Relaxed surfaces of Na3CrO4 (Pmn21)

Miller indices refer to the conventional cell with roughly a = 7.1 Å, b = 6.0 Å, c = 5.5 Å. A slab's termination, or an adsorbate's site, needn't be the most stable one. Unless it was free, the lattice is the bulk crystal's, which may come from another functional.

A (110) slab (6 Cr, 18 Na and 24 O atoms, net moment 6 μB), relaxed in r2SCAN:
48
Lattice="5.4829 0 0 0 9.2854 0 0 0 27.6365" pbc="T T F"
Na 0.035 8.515 7.565
O 2.267 8.82 7.667
Na 2.787 6.652 7.834
O 5.002 6.379 8.065
Na 0.014 2.686 8.451
O 2.186 2.201 8.681
O 4.497 0.749 8.798
Cr 2.783 0.635 8.851
Cr 0.062 5.845 9.585
O 1.759 5.788 9.562
O 5.01 4.267 9.961
Na 2.746 3.88 10.107
O 2.306 0.013 10.38
Na 5.457 9.214 10.695
O 5.019 6.966 10.759
Na 2.718 7.148 11.105
Na 5.466 3.323 12.053
Na 2.733 1.267 12.241
O 2.291 3.509 12.315
O 5.007 1.107 12.6
Na 0 6.583 12.965
O 2.252 6.177 13.176
Cr 2.804 4.599 13.521
O 4.496 4.688 13.571
O 1.754 0.441 14.065
Cr 0.063 0.53 14.115
O 4.994 8.238 14.461
Na 2.741 7.832 14.671
O 2.266 4.022 15.036
O 5.033 1.62 15.322
Na 5.474 3.862 15.395
Na 2.724 1.806 15.584
Na 5.46 7.266 16.531
Na 2.716 5.2 16.941
O 2.277 7.448 16.877
O 5.048 5.116 17.256
Na 0.005 1.249 17.529
O 2.268 0.861 17.675
Cr 2.803 8.57 18.051
O 4.501 8.626 18.074
O 1.756 4.38 18.838
Cr 0.041 4.494 18.785
O 4.928 2.928 18.956
Na 2.756 2.442 19.186
O 2.261 8.035 19.571
Na 0.046 7.762 19.802
O 5.008 5.594 19.969
Na 2.777 5.899 20.072

A (010) slab (4 Cr, 12 Na and 16 O atoms, net moment 4 μB), relaxed in r2SCAN:
32
Lattice="5.4829 0 0 0 7.0658 0 0 0 24.7957" pbc="T T F"
Na 2.787 1.782 7.566
O 4.997 2.091 7.614
O 4.997 4.975 7.614
Na 2.787 5.284 7.566
Cr 0.036 3.533 8.322
O 1.75 3.533 8.28
Na 5.468 0 8.502
O 2.29 0 8.816
O 5.008 3.533 9.966
Na 2.71 3.533 10.327
Cr 2.801 0 10.458
O 4.492 0 10.559
O 2.262 1.426 11.214
O 2.262 5.64 11.214
Na 5.478 1.824 11.352
Na 5.478 5.242 11.352
Na 2.737 1.709 13.443
Na 2.737 5.357 13.443
O 5.003 2.107 13.582
O 5.003 4.959 13.582
O 1.75 3.533 14.237
Cr 0.059 3.533 14.338
Na 5.452 0 14.469
O 2.267 0 14.829
O 5.032 3.533 15.98
Na 2.727 3.533 16.293
Cr 2.778 0 16.474
O 4.492 0 16.516
O 2.256 1.442 17.182
Na 0.046 1.751 17.23
Na 0.046 5.315 17.23
O 2.256 5.624 17.182

A (230) slab (12 Cr, 36 Na and 48 O atoms, net moment 12 μB), relaxed in r2SCAN:
96
Lattice="5.4829 0 0 0 24.3824 0 0 0 27.0333" pbc="T T F"
Na 2.79 3.586 7.507
Na 0.036 5.451 7.62
O 4.991 3.269 7.736
O 2.272 5.747 7.733
Na 0.005 8.721 8.986
Cr 0.053 2.449 9.114
O 1.767 2.445 9.052
Cr 2.775 6.626 9.091
O 4.491 6.751 9.089
Na 2.777 12.868 9.121
O 2.171 8.197 9.16
O 5.025 0.851 9.301
O 4.992 12.549 9.293
Na 2.807 0.579 9.41
Na 0.028 14.737 9.4
O 2.26 15.001 9.568
O 5.032 3.342 10.497
O 2.288 5.752 10.488
O 1.751 11.636 10.614
O 4.99 10.079 10.695
Cr 0.054 11.697 10.658
Na 2.709 3.51 10.826
Na 5.448 5.563 10.789
Na 2.734 9.656 10.799
O 4.489 15.963 10.918
Cr 2.776 15.831 10.954
Na 0.004 17.928 10.986
O 2.171 17.393 11.121
Na 0.012 23.871 11.106
Na 2.805 21.829 11.25
O 5.034 21.617 11.401
O 2.324 24.008 11.372
O 5.027 12.558 12.042
O 2.311 14.9 12.323
Na 2.717 12.641 12.406
Na 2.729 6.644 12.532
Na 5.458 8.705 12.517
Na 0.006 2.545 12.568
Na 5.45 14.761 12.6
O 2.277 2.1 12.692
Cr 2.817 0.488 12.778
O 4.983 19.145 12.794
O 1.757 20.676 12.768
Cr 0.06 20.759 12.771
O 4.509 0.562 12.853
O 5.01 6.415 12.888
O 2.26 8.835 12.874
Na 2.737 18.694 12.901
Na 5.478 11.737 14.132
O 2.269 24.016 14.145
O 1.767 5.486 14.181
O 2.242 11.286 14.24
O 5.001 21.596 14.159
O 5.018 3.948 14.342
Cr 0.076 5.561 14.256
Cr 2.801 9.672 14.263
O 4.498 9.755 14.265
Na 2.709 15.67 14.434
Na 2.747 3.503 14.465
Na 2.717 21.726 14.516
Na 5.47 23.787 14.502
Na 5.459 17.79 14.627
O 5.052 15.531 14.71
O 2.286 17.872 14.991
O 2.293 8.813 15.632
O 5.066 6.422 15.661
Na 0.064 8.601 15.783
Na 2.754 6.56 15.928
O 4.912 13.037 15.912
Na 2.745 12.503 16.048
O 1.748 14.468 16.116
Cr 0.034 14.6 16.079
Na 2.707 0.485 16.244
Na 5.451 2.539 16.208
Na 5.476 20.775 16.235
O 2.248 20.352 16.339
Cr 2.795 18.733 16.375
O 4.493 18.795 16.419
O 5.03 0.297 16.546
O 2.29 2.707 16.537
O 5.002 15.43 17.465
Na 0.065 5.469 17.623
Na 2.769 15.694 17.633
O 2.284 5.197 17.732
O 2.251 17.882 17.741
Cr 2.795 3.6 17.92
Na 0.035 17.563 17.912
O 4.913 22.234 17.873
O 1.75 23.68 17.944
Cr 0.034 23.804 17.942
O 4.508 3.604 17.981
Na 2.746 21.71 18.047
O 5.013 0.302 19.3
O 2.249 2.779 19.298
Na 2.777 0.597 19.414
Na 0.049 2.462 19.526

A (120) slab (8 Cr, 24 Na and 32 O atoms, net moment 8 μB), relaxed in r2SCAN:
64
Lattice="5.4829 0 0 0 15.3621 0 0 0 26.8065" pbc="T T F"
Na 2.787 4.16 7.496
O 4.986 3.818 7.687
Na 0.032 5.994 7.866
O 2.267 6.265 8.024
O 5.021 1.216 8.923
Cr 0.048 2.825 8.946
O 1.761 2.83 8.881
Na 2.802 0.935 8.991
Cr 2.773 6.962 9.484
O 4.489 7.079 9.497
Na 0.005 9.041 9.663
O 2.176 8.513 9.753
O 5.026 3.526 10.435
Na 2.799 12.969 10.368
O 5.023 12.736 10.492
Na 0.006 15.003 10.538
Na 2.705 3.653 10.779
O 2.281 5.92 10.759
O 2.318 15.103 10.818
Na 5.444 5.685 11.031
Na 2.734 9.661 11.625
O 4.98 10.105 11.559
O 1.75 11.638 11.727
Cr 0.052 11.712 11.74
Cr 2.81 0.413 12.323
O 4.502 0.475 12.409
O 2.27 2.022 12.446
Na 5.482 2.476 12.393
Na 2.725 6.491 12.915
O 5.003 6.217 13.232
Na 5.453 8.531 13.207
O 4.995 12.368 13.222
O 2.253 8.606 13.584
Na 2.711 12.444 13.6
O 2.261 14.758 13.574
Na 5.467 14.483 13.891
Na 2.741 3.136 14.414
O 5.011 3.591 14.36
O 1.76 5.137 14.397
Cr 0.069 5.2 14.484
Cr 2.794 9.263 15.067
O 4.491 9.337 15.08
O 2.239 10.869 15.247
Na 5.476 11.314 15.182
Na 2.702 15.29 15.776
Na 5.447 1.96 16.028
O 5.059 5.872 15.988
O 5.022 15.054 16.048
Na 2.748 5.971 16.269
O 2.281 8.239 16.314
O 2.285 2.087 16.371
Na 0.057 8.005 16.439
Na 2.746 11.934 17.144
O 4.917 12.462 17.053
O 1.747 13.895 17.31
Cr 0.032 14.013 17.323
Na 0.061 4.678 17.815
Cr 2.79 2.788 17.861
O 4.503 2.782 17.925
O 2.28 4.396 17.884
O 5.009 14.709 18.783
Na 2.774 14.981 18.941
O 2.245 1.794 19.119
Na 0.045 1.452 19.311
